Relaxed structures from a DFT study of these cases:
- tetrakis(dimethylamido)hafnium adsorbed on a full inhibitor layer of isopropanol (bound by iPrOH → C3H7O* + ½ H2; 3.8 per nm²) on bare Ru(0001)
- the reaction Hf(NMe2)4 → C8H23HfN4* + H* (by C-H scission; Hf(NMe2)4 = tetrakis(dimethylamido)hafnium) at a full inhibitor layer of isopropanol (bound by iPrOH → C3H7O* + ½ H2; 3.8 per nm²) on bare Ru(0001)
- the reaction [C3H7O]* + Hf(NMe2)4 → NMe2* + [C3H7O]Hf(NMe2)3 (Hf(NMe2)4 = tetrakis(dimethylamido)hafnium) at a full inhibitor layer of isopropanol (bound by iPrOH → C3H7O* + ½ H2; 3.8 per nm²) on bare Ru(0001)
- tetrakis(dimethylamido)hafnium adsorbed on a full inhibitor layer of isopropanol (bound by iPrOH → C3H7O* + ½ H2; 3.8 per nm²), less one molecule per cell, on bare Ru(0001)
- the reaction Hf(NMe2)4 → C8H23HfN4* + H* (by C-H scission; Hf(NMe2)4 = tetrakis(dimethylamido)hafnium) at a full inhibitor layer of isopropanol (bound by iPrOH → C3H7O* + ½ H2; 3.8 per nm²), less one molecule per cell, on bare Ru(0001)
- the reaction [C3H7O]* + Hf(NMe2)4 → NMe2* + [C3H7O]Hf(NMe2)3 (Hf(NMe2)4 = tetrakis(dimethylamido)hafnium) at a full inhibitor layer of isopropanol (bound by iPrOH → C3H7O* + ½ H2; 3.8 per nm²), less one molecule per cell, on bare Ru(0001)
- the reaction Hf(NMe2)4 → Hf(NMe2)3* + NMe2* (Hf(NMe2)4 = tetrakis(dimethylamido)hafnium) at a full inhibitor layer of isopropanol (bound by iPrOH → C3H7O* + ½ H2; 3.8 per nm²), less one molecule per cell, on bare Ru(0001)

They can include metastable forms and reference structures, such as a clean host or a free molecule. Learned potentials proposed many of the starting structures, and made any amorphous part.

A slab (C23H59HfN4O5Ru100), relaxed in r2SCAN+rVV10 with the first 50 atoms held:
192
Lattice="13.485 0 0 -6.7425 11.6784 0 0 0 27.5" pbc="T T F"
Ru 0 1.557 6
Ru 2.697 1.557 6
Ru 5.394 1.557 6
Ru 8.091 1.557 6
Ru 10.788 1.557 6
Ru -1.349 3.893 6
Ru 1.348 3.893 6
Ru 4.045 3.893 6
Ru 6.742 3.893 6
Ru 9.439 3.893 6
Ru -2.697 6.229 6
Ru 0 6.229 6
Ru 2.697 6.229 6
Ru 5.394 6.229 6
Ru 8.091 6.229 6
Ru -4.046 8.564 6
Ru -1.349 8.564 6
Ru 1.348 8.564 6
Ru 4.045 8.564 6
Ru 6.742 8.564 6
Ru -5.394 10.9 6
Ru -2.697 10.9 6
Ru 0 10.9 6
Ru 2.697 10.9 6
Ru 5.394 10.9 6
Ru 1.348 0.779 8.126
Ru 4.045 0.779 8.126
Ru 6.742 0.779 8.126
Ru 9.439 0.779 8.126
Ru 12.136 0.779 8.126
Ru 0 3.114 8.126
Ru 2.697 3.114 8.126
Ru 5.394 3.114 8.126
Ru 8.091 3.114 8.126
Ru 10.788 3.114 8.126
Ru -1.349 5.45 8.126
Ru 1.348 5.45 8.126
Ru 4.045 5.45 8.126
Ru 6.742 5.45 8.126
Ru 9.439 5.45 8.126
Ru -2.697 7.786 8.126
Ru 0 7.786 8.126
Ru 2.697 7.786 8.126
Ru 5.394 7.786 8.126
Ru 8.091 7.786 8.126
Ru -4.046 10.121 8.126
Ru -1.349 10.121 8.126
Ru 1.348 10.121 8.126
Ru 4.045 10.121 8.126
Ru 6.742 10.121 8.126
Ru 2.685 1.558 10.239
Ru 10.79 1.55 10.223
Ru 4.059 3.903 10.246
Ru 9.45 3.9 10.239
Ru -2.676 6.231 10.247
Ru 8.09 6.222 10.225
Ru -1.353 8.562 10.237
Ru 1.354 8.556 10.24
Ru 4.051 8.562 10.219
Ru -5.387 10.901 10.242
Ru -0.011 10.914 10.247
Ru 8.078 1.54 10.255
Ru 0.004 1.551 10.286
Ru 5.395 1.568 10.284
Ru -1.354 3.894 10.253
Ru 1.35 3.884 10.256
Ru 6.721 3.912 10.277
Ru -0.007 6.225 10.251
Ru 2.704 6.231 10.255
Ru 5.417 6.217 10.271
Ru -4.035 8.567 10.26
Ru 6.745 8.551 10.263
Ru -2.698 10.892 10.251
Ru 2.695 10.908 10.28
Ru 5.397 10.911 10.264
Ru 1.378 0.738 12.319
Ru 4.046 0.753 12.261
Ru 6.759 0.792 12.304
Ru 9.455 0.796 12.317
Ru 12.091 0.781 12.334
Ru 2.706 3.128 12.289
Ru 8.076 3.091 12.255
Ru 10.77 3.085 12.278
Ru 0 3.168 12.314
Ru -1.333 5.407 12.343
Ru 1.378 5.462 12.273
Ru 4.072 5.455 12.3
Ru 9.417 5.454 12.283
Ru -2.694 7.784 12.281
Ru 0.001 7.829 12.283
Ru 2.748 7.782 12.298
Ru 8.075 7.815 12.278
Ru -4.057 10.14 12.329
Ru -1.309 10.092 12.31
Ru 1.31 10.13 12.296
Ru 4.058 10.067 12.291
Ru 6.756 10.124 12.287
Ru 5.348 3.135 12.439
Ru 5.384 7.796 12.355
Ru 6.831 5.461 12.533
O 10.703 1.406 13.945
O 4.109 8.673 13.901
O -0.094 9.239 13.892
O -0.408 4.422 14.003
O -4.313 11.489 13.998
N 8.363 5.449 14.078
H 8.679 7.559 14.264
H 2.836 3.266 14.401
H 8.404 3.344 14.364
H 1.772 5.213 14.413
H 5.896 1.101 14.576
H 3.373 1.552 14.572
N 4.937 2.981 14.641
H 2.191 6.931 14.6
H 6.806 10.424 14.578
H -1.734 7.372 14.719
C 3.556 2.577 14.897
C 8.625 4.279 14.91
Hf 5.113 5.085 14.927
C 8.557 6.646 14.884
H -2.544 8.945 14.882
H 3.534 11.368 14.891
H -1.644 3.168 15.049
C 2.091 5.98 15.14
C 10.459 0.719 15.191
H 8.367 1.145 15.187
C 5.835 1.991 15.227
H 0.709 2.446 15.225
H 9.684 4.231 15.182
H 8.063 9.324 15.204
H 4.807 10.092 15.17
H 6.832 2.401 15.342
C -0.852 3.9 15.254
C -1.776 8.293 15.314
C -0.434 8.991 15.26
C 4.314 9.123 15.252
H 2.269 9.772 15.278
C -4.894 11.395 15.302
H 6.141 8.04 15.38
C -5.911 10.286 15.36
H 1.346 0.672 15.49
H 12.581 0.675 15.543
H 9.479 6.576 15.476
H -2.209 5.524 15.587
H 7.72 6.815 15.555
H -1.219 10.941 15.585
H 0.342 8.326 15.66
H 8.005 4.283 15.815
N 3.308 5.584 15.824
H 1.251 6.084 15.835
C 9.21 1.222 15.874
C 0.325 3.203 15.912
C 2.977 9.275 15.944
H 0.512 10.817 15.912
H 3.305 2.65 15.968
C 5.247 8.202 15.987
C -0.444 10.304 16.009
C 11.657 0.781 16.112
H 1.123 3.912 16.122
C -1.423 4.998 16.126
H 5.483 1.651 16.209
H 9.325 2.254 16.21
H 4.75 7.256 16.207
H 2.572 8.302 16.212
H 3.679 0.266 16.338
H -2.055 8.033 16.339
H -3.383 10.207 16.294
H 7.062 10.279 16.324
H -0.66 5.724 16.411
C -3.845 11.189 16.383
H 11.683 1.724 16.658
H 9.001 0.605 16.752
H 0.04 2.723 16.85
N 6.117 5.162 16.778
H 4.859 11.652 16.848
H 5.546 8.645 16.94
H 3.079 9.867 16.858
H -1.851 4.57 17.038
H 5.002 3.383 17.122
H -0.658 10.148 17.07
H 7.07 7.006 17.216
C 3.102 5.675 17.268
H -4.323 11.252 17.365
H 2.592 6.609 17.54
C 5.817 3.965 17.557
H 2.476 4.853 17.648
C 6.911 6.018 17.636
H 6.689 3.3 17.664
H 7.902 5.583 17.849
H 4.048 5.656 17.802
H 5.492 4.234 18.572
H 6.412 6.158 18.608

A slab (C23H59HfN4O5Ru100), relaxed in r2SCAN+rVV10 with the first 50 atoms held:
192
Lattice="13.485 0 0 -6.7425 11.6784 0 0 0 27.5" pbc="T T F"
Ru 0 1.557 6
Ru 2.697 1.557 6
Ru 5.394 1.557 6
Ru 8.091 1.557 6
Ru 10.788 1.557 6
Ru -1.349 3.893 6
Ru 1.348 3.893 6
Ru 4.045 3.893 6
Ru 6.742 3.893 6
Ru 9.439 3.893 6
Ru -2.697 6.229 6
Ru 0 6.229 6
Ru 2.697 6.229 6
Ru 5.394 6.229 6
Ru 8.091 6.229 6
Ru -4.046 8.564 6
Ru -1.349 8.564 6
Ru 1.348 8.564 6
Ru 4.045 8.564 6
Ru 6.742 8.564 6
Ru -5.394 10.9 6
Ru -2.697 10.9 6
Ru 0 10.9 6
Ru 2.697 10.9 6
Ru 5.394 10.9 6
Ru 1.348 0.779 8.126
Ru 4.045 0.779 8.126
Ru 6.742 0.779 8.126
Ru 9.439 0.779 8.126
Ru 12.136 0.779 8.126
Ru 0 3.114 8.126
Ru 2.697 3.114 8.126
Ru 5.394 3.114 8.126
Ru 8.091 3.114 8.126
Ru 10.788 3.114 8.126
Ru -1.349 5.45 8.126
Ru 1.348 5.45 8.126
Ru 4.045 5.45 8.126
Ru 6.742 5.45 8.126
Ru 9.439 5.45 8.126
Ru -2.697 7.786 8.126
Ru 0 7.786 8.126
Ru 2.697 7.786 8.126
Ru 5.394 7.786 8.126
Ru 8.091 7.786 8.126
Ru -4.046 10.121 8.126
Ru -1.349 10.121 8.126
Ru 1.348 10.121 8.126
Ru 4.045 10.121 8.126
Ru 6.742 10.121 8.126
Ru 2.686 1.562 10.243
Ru 10.791 1.555 10.222
Ru 9.45 3.9 10.24
Ru -2.677 6.238 10.232
Ru -0.007 6.232 10.247
Ru 8.089 6.225 10.219
Ru -1.363 8.558 10.238
Ru 1.355 8.565 10.236
Ru 4.053 8.564 10.234
Ru -5.392 10.901 10.247
Ru -0.005 10.913 10.238
Ru 0.005 1.548 10.291
Ru 8.08 1.54 10.257
Ru 5.394 1.569 10.282
Ru -1.36 3.894 10.251
Ru 1.347 3.887 10.253
Ru 4.059 3.905 10.255
Ru 6.724 3.91 10.283
Ru 2.698 6.221 10.266
Ru 5.416 6.211 10.282
Ru -4.036 8.566 10.251
Ru 6.745 8.551 10.253
Ru -2.698 10.894 10.251
Ru 2.704 10.912 10.273
Ru 5.392 10.907 10.256
Ru 1.357 0.734 12.334
Ru 4.05 0.747 12.265
Ru 6.764 0.795 12.297
Ru 9.453 0.788 12.324
Ru 12.104 0.774 12.339
Ru 2.708 3.137 12.302
Ru 8.076 3.083 12.266
Ru 10.768 3.082 12.282
Ru -0.001 3.173 12.3
Ru -1.332 5.44 12.326
Ru 1.348 5.452 12.29
Ru 4.062 5.458 12.305
Ru 9.413 5.479 12.27
Ru -2.702 7.778 12.278
Ru 0.007 7.834 12.297
Ru 2.72 7.753 12.281
Ru 8.086 7.831 12.274
Ru -1.32 10.104 12.309
Ru 1.303 10.126 12.287
Ru 4.065 10.052 12.312
Ru 6.75 10.128 12.268
Ru -4.055 10.158 12.314
Ru 5.366 7.811 12.361
Ru 5.348 3.114 12.464
Ru 6.842 5.467 12.528
O 10.744 1.385 13.931
O -0.283 4.571 13.95
O 0.072 9.336 13.85
O 4.4 8.845 14.039
O -4.22 11.475 14.007
N 8.402 5.443 14.097
H 2.87 3.592 14.349
H 8.264 3.347 14.446
H 8.476 7.537 14.428
H 3.074 1.785 14.537
N 4.874 2.911 14.629
H 2.882 7.165 14.664
H 6.956 8.63 14.733
H 5.129 0.833 14.817
H 9.854 4.064 14.775
C 8.778 4.245 14.841
H -3.494 9.078 14.783
C 3.431 2.77 14.853
H -1.516 3.252 14.899
Hf 5.361 4.962 14.92
C 8.694 6.594 14.946
H 1.771 5.823 14.978
H 3.584 11.413 15.025
H 6.594 1.779 15.07
H 5.325 10.346 15.069
H -5.619 10.434 15.061
C 10.606 0.772 15.232
H 0.79 2.546 15.192
C -0.765 4.003 15.176
H -3.727 6.623 15.203
H 1.497 8.895 15.214
C 0.446 9.203 15.227
C 5.011 9.315 15.248
C -4.625 10.863 15.242
H 12.757 0.642 15.33
C 5.52 1.761 15.255
H -0.244 7.196 15.265
H 0.869 11.291 15.337
H 8.586 1.467 15.436
C 2.564 6.444 15.421
H -2.027 5.711 15.495
C 6.245 8.512 15.548
H 5.983 7.454 15.617
C -3.645 9.771 15.616
C 0.422 3.347 15.834
C -0.382 8.108 15.845
H -1.443 8.365 15.828
H -2.678 10.223 15.849
H 3.177 2.882 15.915
H 1.204 4.093 15.937
H 8.5 4.345 15.89
N 3.691 5.669 15.898
H 8.102 6.562 15.869
C 0.332 10.54 15.918
C 11.912 0.829 15.998
C 9.499 1.425 16.029
H -0.712 10.845 16.003
H 1.354 1.004 16.145
C -1.411 5.03 16.082
H 2.111 7.009 16.247
H 3.099 9.762 16.182
H 5.329 1.739 16.338
H 9.781 2.434 16.331
C 2.016 0.178 16.384
C 4.035 9.254 16.412
H 12.037 1.806 16.458
H 6.711 8.815 16.491
H -3.989 9.216 16.494
H 3 0.574 16.645
H -0.664 5.61 16.625
H 7.193 2.877 16.742
H 3.82 8.215 16.662
H 11.918 0.086 16.797
H 0.191 2.952 16.825
H -2.049 4.524 16.814
N 6.362 4.828 16.765
H 9.301 0.841 16.931
H -0.079 7.924 16.879
H 0.762 10.49 16.922
C 3.385 5.2 17.249
H 2.4 4.724 17.295
H 4.477 9.728 17.292
H -5.128 11.345 17.264
C 6.991 3.698 17.422
H 5.639 6.704 17.439
H 4.122 4.478 17.599
C 6.297 5.898 17.752
H 7.95 3.981 17.887
H 3.359 6.039 17.961
H 7.294 6.324 17.95
H 6.354 3.315 18.237
H 5.92 5.52 18.714

A slab (C15H35O5Ru100), relaxed in r2SCAN+rVV10 with the first 50 atoms held:
155
Lattice="13.485 0 0 -6.7425 11.6784 0 0 0 25" pbc="T T F"
Ru 0 1.557 6
Ru 2.697 1.557 6
Ru 5.394 1.557 6
Ru 8.091 1.557 6
Ru 10.788 1.557 6
Ru -1.349 3.893 6
Ru 1.348 3.893 6
Ru 4.045 3.893 6
Ru 6.742 3.893 6
Ru 9.439 3.893 6
Ru -2.697 6.229 6
Ru 0 6.229 6
Ru 2.697 6.229 6
Ru 5.394 6.229 6
Ru 8.091 6.229 6
Ru -4.046 8.564 6
Ru -1.349 8.564 6
Ru 1.348 8.564 6
Ru 4.045 8.564 6
Ru 6.742 8.564 6
Ru -5.394 10.9 6
Ru -2.697 10.9 6
Ru 0 10.9 6
Ru 2.697 10.9 6
Ru 5.394 10.9 6
Ru 1.348 0.779 8.126
Ru 4.045 0.779 8.126
Ru 6.742 0.779 8.126
Ru 9.439 0.779 8.126
Ru 12.136 0.779 8.126
Ru 0 3.114 8.126
Ru 2.697 3.114 8.126
Ru 5.394 3.114 8.126
Ru 8.091 3.114 8.126
Ru 10.788 3.114 8.126
Ru -1.349 5.45 8.126
Ru 1.348 5.45 8.126
Ru 4.045 5.45 8.126
Ru 6.742 5.45 8.126
Ru 9.439 5.45 8.126
Ru -2.697 7.786 8.126
Ru 0 7.786 8.126
Ru 2.697 7.786 8.126
Ru 5.394 7.786 8.126
Ru 8.091 7.786 8.126
Ru -4.046 10.121 8.126
Ru -1.349 10.121 8.126
Ru 1.348 10.121 8.126
Ru 4.045 10.121 8.126
Ru 6.742 10.121 8.126
Ru 2.698 1.564 10.24
Ru 10.787 1.559 10.224
Ru 1.359 3.889 10.248
Ru 4.048 3.89 10.25
Ru -1.358 8.557 10.243
Ru 4.046 8.558 10.218
Ru -5.395 10.895 10.245
Ru -2.699 10.904 10.248
Ru -0.008 10.911 10.234
Ru -0.007 1.548 10.276
Ru 8.085 1.546 10.256
Ru 5.397 1.554 10.263
Ru -1.367 3.894 10.259
Ru 6.74 3.897 10.255
Ru 9.448 3.898 10.26
Ru -2.696 6.232 10.267
Ru -0.002 6.227 10.252
Ru 2.695 6.234 10.27
Ru 5.409 6.224 10.254
Ru 8.095 6.224 10.255
Ru 1.36 8.547 10.253
Ru -4.043 8.568 10.278
Ru 6.751 8.556 10.252
Ru 2.695 10.908 10.279
Ru 5.394 10.904 10.263
Ru 1.384 0.753 12.303
Ru 4.02 0.783 12.318
Ru 6.754 0.821 12.305
Ru 9.445 0.784 12.32
Ru 12.129 0.76 12.334
Ru 2.739 3.135 12.3
Ru 5.413 3.121 12.309
Ru 8.051 3.133 12.293
Ru 10.757 3.093 12.329
Ru 0.025 3.156 12.296
Ru -1.333 5.436 12.333
Ru 1.34 5.429 12.319
Ru 4.059 5.401 12.288
Ru 6.755 5.444 12.31
Ru 9.44 5.452 12.311
Ru -2.726 7.763 12.308
Ru -0.007 7.834 12.31
Ru 2.741 7.772 12.325
Ru 5.413 7.783 12.316
Ru 8.089 7.772 12.308
Ru -4.062 10.128 12.327
Ru -1.306 10.093 12.294
Ru 1.3 10.138 12.302
Ru 4.057 10.063 12.305
Ru 6.757 10.125 12.291
O 4.15 8.555 13.84
O 2.653 0.153 13.91
O 10.75 1.435 13.854
O 0.022 4.643 13.86
O -0.053 9.344 13.87
H 2.788 2.675 14.85
H -2.474 9.275 15.028
H -1.651 7.717 15.131
H 3.434 11.655 15.147
C 2.286 0.606 15.234
H 1.211 0.821 15.196
C 10.545 1.008 15.221
H 5.993 7.176 15.216
H -1.064 11.432 15.162
H 8.568 1.851 15.258
H -2.002 3.989 15.287
C 0.062 4.566 15.296
C 4.388 8.617 15.262
C -0.341 9.412 15.276
H 12.566 0.33 15.424
H 1.989 5.518 15.403
H 5.079 9.459 15.409
H 4.115 1.717 15.52
H 0.475 3.578 15.538
H 4.388 6.48 15.485
H 0.608 6.622 15.498
C -1.669 8.734 15.533
H 2.57 9.742 15.485
H 0.671 11.303 15.473
C 3.035 1.878 15.567
H -1.738 5.691 15.648
C 5.036 7.33 15.721
C -0.302 10.863 15.706
C -1.352 4.685 15.82
C 0.985 5.646 15.815
H 2.423 8.013 15.835
H 0.456 8.857 15.78
C 11.874 0.997 15.944
C 9.481 1.873 15.86
H 9.808 2.911 15.941
C 3.068 8.886 15.945
H -4.687 10.25 15.893
H 12.311 1.996 15.974
C -4.213 11.174 16.233
H -3.145 10.993 16.358
H 2.768 2.228 16.568
H -1.888 8.686 16.603
H 5.204 7.356 16.801
H -0.484 10.957 16.78
H 9.247 1.502 16.861
H -1.395 4.467 16.89
H 1.038 5.623 16.907
H 11.744 0.641 16.969
H 3.212 9.087 17.009
H -4.633 11.446 17.205

A slab (C23H59HfN4O5Ru100), relaxed in r2SCAN+rVV10 with the first 50 atoms held:
192
Lattice="13.485 0 0 -6.7425 11.6784 0 0 0 27.5" pbc="T T F"
Ru 0 1.557 6
Ru 2.697 1.557 6
Ru 5.394 1.557 6
Ru 8.091 1.557 6
Ru 10.788 1.557 6
Ru -1.349 3.893 6
Ru 1.348 3.893 6
Ru 4.045 3.893 6
Ru 6.742 3.893 6
Ru 9.439 3.893 6
Ru -2.697 6.229 6
Ru 0 6.229 6
Ru 2.697 6.229 6
Ru 5.394 6.229 6
Ru 8.091 6.229 6
Ru -4.046 8.564 6
Ru -1.349 8.564 6
Ru 1.348 8.564 6
Ru 4.045 8.564 6
Ru 6.742 8.564 6
Ru -5.394 10.9 6
Ru -2.697 10.9 6
Ru 0 10.9 6
Ru 2.697 10.9 6
Ru 5.394 10.9 6
Ru 1.348 0.779 8.126
Ru 4.045 0.779 8.126
Ru 6.742 0.779 8.126
Ru 9.439 0.779 8.126
Ru 12.136 0.779 8.126
Ru 0 3.114 8.126
Ru 2.697 3.114 8.126
Ru 5.394 3.114 8.126
Ru 8.091 3.114 8.126
Ru 10.788 3.114 8.126
Ru -1.349 5.45 8.126
Ru 1.348 5.45 8.126
Ru 4.045 5.45 8.126
Ru 6.742 5.45 8.126
Ru 9.439 5.45 8.126
Ru -2.697 7.786 8.126
Ru 0 7.786 8.126
Ru 2.697 7.786 8.126
Ru 5.394 7.786 8.126
Ru 8.091 7.786 8.126
Ru -4.046 10.121 8.126
Ru -1.349 10.121 8.126
Ru 1.348 10.121 8.126
Ru 4.045 10.121 8.126
Ru 6.742 10.121 8.126
Ru 0.006 1.559 10.243
Ru 1.351 3.895 10.24
Ru -0.01 6.225 10.242
Ru 2.696 6.24 10.246
Ru 8.095 6.21 10.249
Ru -4.048 8.568 10.245
Ru 1.359 8.562 10.25
Ru 4.051 8.564 10.221
Ru -5.383 10.905 10.218
Ru -0.008 10.898 10.206
Ru 5.416 1.537 10.261
Ru 2.691 1.571 10.259
Ru 8.077 1.565 10.257
Ru 10.787 1.577 10.256
Ru -1.361 3.901 10.272
Ru 4.039 3.892 10.251
Ru 6.767 3.909 10.261
Ru 9.44 3.9 10.31
Ru -2.699 6.209 10.257
Ru 5.405 6.223 10.266
Ru -1.348 8.579 10.253
Ru 6.73 8.569 10.265
Ru -2.69 10.889 10.262
Ru 2.702 10.904 10.273
Ru 5.388 10.904 10.266
Ru 1.366 0.746 12.296
Ru 4.043 0.81 12.275
Ru 9.502 0.759 12.28
Ru 12.11 0.772 12.275
Ru -0.001 3.103 12.293
Ru 2.71 3.136 12.313
Ru 5.391 3.121 12.272
Ru 4.028 5.422 12.309
Ru -1.316 5.464 12.291
Ru 1.357 5.452 12.312
Ru 6.722 5.459 12.301
Ru 0.012 7.735 12.266
Ru -2.68 7.815 12.272
Ru 2.676 7.82 12.285
Ru 5.354 7.801 12.314
Ru 8.056 7.78 12.26
Ru -4.054 10.146 12.311
Ru -1.319 10.14 12.308
Ru 1.324 10.111 12.289
Ru 6.788 10.164 12.293
Ru 8.042 3.093 12.41
Ru 10.837 3.108 12.407
Ru 9.44 5.535 12.44
Ru 4.069 10.093 12.35
Ru 6.776 0.799 12.481
O 2.644 4.697 13.876
O 0.001 10.668 13.898
O -5.247 11.018 13.938
O 4.413 8.748 14.004
N 7.395 1.984 14.101
H -3.168 8.145 14.188
H -0.074 3.524 14.307
H 9.142 0.773 14.386
H 5.568 3.06 14.365
H 7.953 7.811 14.367
H 11.988 1.134 14.535
N 9.407 6.248 14.506
O 11.047 2.932 14.637
H -2.04 6.761 14.576
H 0.674 1.927 14.682
H 7.317 6.179 14.716
H 6.251 9.233 14.742
C -3.019 7.189 14.781
H 2.822 1.469 14.89
C 6.27 2.414 14.927
C 8.155 6.849 14.914
C 8.384 1.347 14.953
C -0.061 2.657 15.013
H 3.822 0.024 15.072
H 1.204 6.561 15.096
H 2.912 7 15.119
H -0.782 8.363 15.068
C 5.247 9.015 15.138
C 12.038 2.057 15.156
H 1.57 8.88 15.174
H -2.015 9.628 15.209
H 4.563 11.038 15.218
H 5.698 1.552 15.293
Hf 9.726 4.313 15.306
C 2.536 4.893 15.29
C 0.004 10.325 15.297
C -5.019 11.328 15.318
H -0.789 5.139 15.382
H 5.474 6.902 15.421
H 2.155 10.513 15.397
C 2.94 0.545 15.465
H 4.668 4.944 15.468
H 8.937 2.069 15.559
H 1.724 4.25 15.637
C 2.167 6.334 15.56
C -1.049 9.29 15.582
H 0.828 0.183 15.667
H 7.92 0.67 15.668
C 1.372 9.821 15.691
H 6.62 3.014 15.767
H -3.043 7.533 15.824
H -4.026 9.48 15.772
H -0.256 11.239 15.848
H 3.951 3.377 15.868
C 4.776 10.222 15.911
H 0.278 3.091 15.955
C 3.822 4.456 15.956
H 8.178 7.132 15.978
C 5.307 7.791 16.029
H 7.72 9.45 16.092
C -4.868 10.064 16.14
C -1.056 5.374 16.416
H 6.727 5.403 16.44
H 3.117 0.796 16.516
H 3.88 9.998 16.492
C 11.764 1.698 16.605
H -0.854 6.445 16.565
H 2.102 6.529 16.635
H 4.37 7.663 16.573
H 5.558 10.539 16.605
H 10.837 1.132 16.717
N -2.438 5.057 16.704
H -1.118 9.099 16.657
N 8.321 4.06 16.8
H 6.111 7.884 16.764
H 1.425 9.651 16.772
H 12.578 1.082 16.991
H 3.822 4.722 17.016
H -0.364 4.832 17.082
H 11.714 2.614 17.201
C 7.144 4.789 17.23
H -4.679 10.317 17.187
H 9.583 2.579 17.639
H 6.351 4.101 17.558
H 7.849 2.278 17.845
C 8.622 3.063 17.813
C -2.767 5.591 18.011
H 7.367 5.442 18.091
H -2.558 6.673 18.064
H 9.669 5.439 18.25
H 8.668 3.513 18.815
H -2.158 5.12 18.8

A slab (C14H34NO4Ru100), relaxed in r2SCAN+rVV10 with the first 50 atoms held:
153
Lattice="13.485 0 0 -6.7425 11.6784 0 0 0 27.5" pbc="T T F"
Ru 0 1.557 6
Ru 2.697 1.557 6
Ru 5.394 1.557 6
Ru 8.091 1.557 6
Ru 10.788 1.557 6
Ru -1.349 3.893 6
Ru 1.348 3.893 6
Ru 4.045 3.893 6
Ru 6.742 3.893 6
Ru 9.439 3.893 6
Ru -2.697 6.229 6
Ru 0 6.229 6
Ru 2.697 6.229 6
Ru 5.394 6.229 6
Ru 8.091 6.229 6
Ru -4.046 8.564 6
Ru -1.349 8.564 6
Ru 1.348 8.564 6
Ru 4.045 8.564 6
Ru 6.742 8.564 6
Ru -5.394 10.9 6
Ru -2.697 10.9 6
Ru 0 10.9 6
Ru 2.697 10.9 6
Ru 5.394 10.9 6
Ru 1.348 0.779 8.126
Ru 4.045 0.779 8.126
Ru 6.742 0.779 8.126
Ru 9.439 0.779 8.126
Ru 12.136 0.779 8.126
Ru 0 3.114 8.126
Ru 2.697 3.114 8.126
Ru 5.394 3.114 8.126
Ru 8.091 3.114 8.126
Ru 10.788 3.114 8.126
Ru -1.349 5.45 8.126
Ru 1.348 5.45 8.126
Ru 4.045 5.45 8.126
Ru 6.742 5.45 8.126
Ru 9.439 5.45 8.126
Ru -2.697 7.786 8.126
Ru 0 7.786 8.126
Ru 2.697 7.786 8.126
Ru 5.394 7.786 8.126
Ru 8.091 7.786 8.126
Ru -4.046 10.121 8.126
Ru -1.349 10.121 8.126
Ru 1.348 10.121 8.126
Ru 4.045 10.121 8.126
Ru 6.742 10.121 8.126
Ru 10.792 1.566 10.243
Ru 1.34 3.895 10.237
Ru 6.753 3.902 10.24
Ru 9.441 3.902 10.248
Ru -0.009 6.229 10.246
Ru 4.05 8.563 10.224
Ru -5.388 10.903 10.217
Ru -0.005 10.906 10.216
Ru 5.415 1.538 10.268
Ru 0.011 1.564 10.256
Ru 2.689 1.564 10.266
Ru 8.074 1.556 10.252
Ru -1.347 3.894 10.254
Ru 4.038 3.891 10.252
Ru -2.698 6.23 10.261
Ru 2.694 6.244 10.252
Ru 5.404 6.223 10.271
Ru 8.095 6.22 10.254
Ru -4.041 8.561 10.252
Ru -1.355 8.572 10.257
Ru 1.359 8.563 10.262
Ru 6.739 8.561 10.264
Ru -2.691 10.891 10.269
Ru 2.698 10.903 10.275
Ru 5.389 10.894 10.259
Ru 1.355 0.779 12.324
Ru 4.043 0.821 12.29
Ru 9.517 0.773 12.286
Ru 12.107 0.81 12.29
Ru -0.044 3.09 12.3
Ru 2.691 3.138 12.327
Ru 5.392 3.115 12.275
Ru 8.069 3.09 12.331
Ru 10.819 3.122 12.298
Ru -1.361 5.449 12.301
Ru 1.357 5.442 12.314
Ru 4.021 5.424 12.305
Ru 6.759 5.489 12.303
Ru 9.449 5.461 12.31
Ru -0.004 7.732 12.284
Ru 8.105 7.729 12.297
Ru -2.7 7.795 12.302
Ru 2.684 7.829 12.303
Ru 5.384 7.796 12.324
Ru -4.033 10.113 12.322
Ru -1.336 10.13 12.315
Ru 1.327 10.118 12.302
Ru 4.075 10.096 12.349
Ru 6.796 10.154 12.296
Ru 6.779 0.839 12.581
O -5.336 10.924 13.836
O 2.596 4.662 13.867
O -0.019 10.756 13.852
O 4.398 8.715 13.973
N 7.477 2.167 14.118
H 5.62 3.222 14.354
H 9.293 1.103 14.494
H 6.173 9.33 14.751
C 6.473 2.829 14.941
C 8.554 1.736 15.012
C 5.217 8.954 15.136
H -2.094 9.879 15.149
H 3.455 0.195 15.246
H 2.132 1.371 15.232
H 0.911 6.293 15.184
H 5.887 6.906 15.189
H -0.917 8.566 15.221
C 2.281 4.635 15.27
H 1.488 9.072 15.32
C -0.065 10.542 15.285
C -5.255 10.998 15.274
H 9.094 2.609 15.397
H 1.446 3.929 15.379
H 2.6 6.753 15.437
H -3.913 9.327 15.393
H 2.074 10.73 15.41
H 6.905 3.694 15.462
H 4.394 10.916 15.458
H 7.89 8.876 15.559
C -1.162 9.559 15.612
H -6.262 11.275 15.612
C 2.461 0.417 15.652
H 6.046 2.136 15.679
H 3.752 3.128 15.685
C 1.834 6.018 15.7
C 1.287 10.06 15.745
H -0.305 11.52 15.723
C -4.865 9.64 15.821
H 8.159 1.162 15.86
H 4.341 4.794 15.859
C 5.449 7.646 15.865
C 3.489 4.129 16.027
C 4.612 10.011 16.032
H 4.506 7.256 16.253
H 3.699 9.649 16.503
H 2.536 0.509 16.739
H 6.126 7.796 16.709
H -1.302 9.491 16.694
H 1.663 6.049 16.779
H 1.318 9.989 16.836
H 5.324 10.265 16.822
H -4.768 9.678 16.909
H 3.281 4.088 17.099
